Relaxed structures: Cs2Ga3

Films of Cs2Ga3 with (101) faces were cut to different thicknesses. Each has the bulk's composition, and bare surfaces. The in-plane lattice was held at the bulk's, and all atoms relaxed.

Cs2Ga3 (I4/mmm), relaxed in PBEsol:
{"group": "I4/mmm", "cell": {"a": 6.207, "c": 15.916}, "sites": [["Cs", "4d", 0, 0.5, 0.25], ["Cs", "4e", 0, 0, 0.3879], ["Ga", "4e", 0, 0, 0.1267], ["Ga", "8i", 0, 0.295, 0]]}

The (101) surface of Cs2Ga3 (I4/mmm), 5.8 Å film, relaxed in r2SCAN:
10
Lattice="9.4 0.1169 0 -2.117 5.8271 0 0 0 17.4817" pbc="T T F"
Cs 7.966 2.894 6.628
Cs 3.754 4.662 6.665
Ga 2.214 0.804 7.048
Ga 0.211 0.077 8.726
Ga 1.569 2.542 8.741
Ga 0.718 4.885 8.741
Ga 4.193 1.523 8.756
Ga 2.19 0.796 10.434
Cs 7.933 2.882 10.816
Cs 3.721 4.65 10.853

The (101) surface of Cs2Ga3 (I4/mmm), 5.8 Å film, relaxed in PBEsol:
10
Lattice="9.083 -0.0022 0 -2.1195 5.8343 0 0 0 17.4817" pbc="T T F"
Cs 7.625 2.77 6.676
Cs 3.6 4.61 6.705
Ga 2.126 0.773 7.037
Ga 0.123 0.045 8.731
Ga 1.486 2.509 8.741
Ga 0.63 4.864 8.741
Ga 4.113 1.494 8.75
Ga 2.11 0.766 10.444
Cs 7.599 2.761 10.776
Cs 3.574 4.601 10.806

The (101) surface of Cs2Ga3 (I4/mmm), 11.6 Å film, relaxed in r2SCAN:
20
Lattice="9.4 0.1169 0 -2.117 5.8271 0 0 0 23.2642" pbc="T T F"
Cs 0.046 3.315 5.445
Cs 4.023 4.76 6.76
Ga 0.586 0.213 7.319
Ga 3.2 1.162 7.731
Ga 1.259 2.418 8.835
Ga 0.401 4.781 8.835
Cs 6.858 2.491 9.372
Ga 0.386 0.14 9.921
Ga 2.748 0.998 10.501
Cs 3.937 4.728 10.91
Cs 0.552 3.499 12.355
Ga 3.857 1.401 12.763
Ga 6.219 2.26 13.343
Cs 7.031 5.852 13.892
Ga 4.088 3.445 14.429
Ga 3.229 5.809 14.429
Ga 3.406 1.237 15.533
Ga 6.02 2.187 15.946
Cs 0.466 3.467 16.504
Cs 4.443 4.912 17.819

The (101) surface of Cs2Ga3 (I4/mmm), 11.6 Å film, relaxed in PBEsol:
20
Lattice="9.083 -0.0022 0 -2.1195 5.8343 0 0 0 23.2642" pbc="T T F"
Cs -0.073 3.276 5.512
Cs 3.93 4.73 6.891
Ga 0.634 0.23 7.215
Ga 3.202 1.163 7.766
Ga 1.199 2.398 8.811
Ga 0.339 4.765 8.81
Cs 6.542 2.377 9.538
Ga 0.294 0.107 9.826
Ga 2.655 0.965 10.492
Cs 3.75 4.665 10.991
Cs 0.484 3.478 12.273
Ga 3.698 1.344 12.772
Ga 6.06 2.202 13.438
Cs 6.775 5.764 13.726
Ga 3.895 3.377 14.454
Ga 3.035 5.745 14.453
Ga 3.152 1.145 15.498
Ga 5.72 2.078 16.049
Cs 0.304 3.413 16.373
Cs 4.307 4.867 17.752

The (101) surface of Cs2Ga3 (I4/mmm), 17.3 Å film, relaxed in r2SCAN:
30
Lattice="9.4 0.1169 0 -2.117 5.8271 0 0 0 29.0467" pbc="T T F"
Cs 2.944 4.366 5.91
Cs 8.072 2.931 6.182
Ga 1.622 0.588 6.762
Ga 3.791 1.377 8.087
Ga 1.454 2.479 8.719
Ga 0.586 4.86 8.724
Ga 0.442 0.163 9.238
Cs 6.976 2.536 9.989
Ga 2.777 1.011 10.484
Cs 3.838 4.694 10.659
Cs 0.685 3.546 12.326
Ga 3.748 1.361 12.832
Cs 6.914 5.81 12.996
Ga 6.15 2.234 13.77
Ga 3.778 3.322 14.523
Ga 2.913 5.705 14.523
Ga 2.657 0.965 15.277
Cs -0.224 3.217 16.05
Ga 5.059 1.838 16.215
Cs 6.005 5.48 16.721
Cs 2.853 4.333 18.387
Ga 6.03 2.189 18.563
Cs 1.832 0.664 19.058
Ga -1.034 2.92 19.809
Ga 7.354 0.721 20.328
Ga 6.104 4.166 20.323
Ga 5.016 1.823 20.959
Ga 7.186 2.612 22.284
Cs 0.736 0.269 22.864
Cs 3.747 4.661 23.137

The (101) surface of Cs2Ga3 (I4/mmm), 17.3 Å film, relaxed in PBEsol:
30
Lattice="9.083 -0.0022 0 -2.1195 5.8343 0 0 0 29.0467" pbc="T T F"
Cs 7.72 2.801 6.227
Cs 2.979 4.38 6.16
Ga 1.438 0.519 6.794
Ga 3.627 1.315 8.108
Ga 1.3 2.42 8.752
Ga 0.433 4.809 8.752
Ga 0.269 0.095 9.263
Cs 6.646 2.413 10.038
Ga 2.592 0.939 10.513
Cs 3.615 4.613 10.69
Cs 0.571 3.508 12.338
Ga 3.573 1.297 12.831
Cs 6.591 5.696 13.01
Ga 5.969 2.168 13.762
Ga 3.609 3.265 14.523
Ga 2.743 5.647 14.524
Ga 2.503 0.91 15.285
Cs -0.239 3.216 16.037
Ga 4.899 1.78 16.216
Cs 5.782 5.404 16.709
Cs 2.737 4.299 18.356
Ga 5.88 2.138 18.534
Cs 1.826 0.665 19.009
Ga -0.88 2.985 19.784
Ga 7.171 0.658 20.295
Ga 5.919 4.103 20.295
Ga 4.845 1.763 20.939
Ga 7.034 2.559 22.253
Cs 0.752 0.277 22.82
Cs 3.373 4.532 22.887
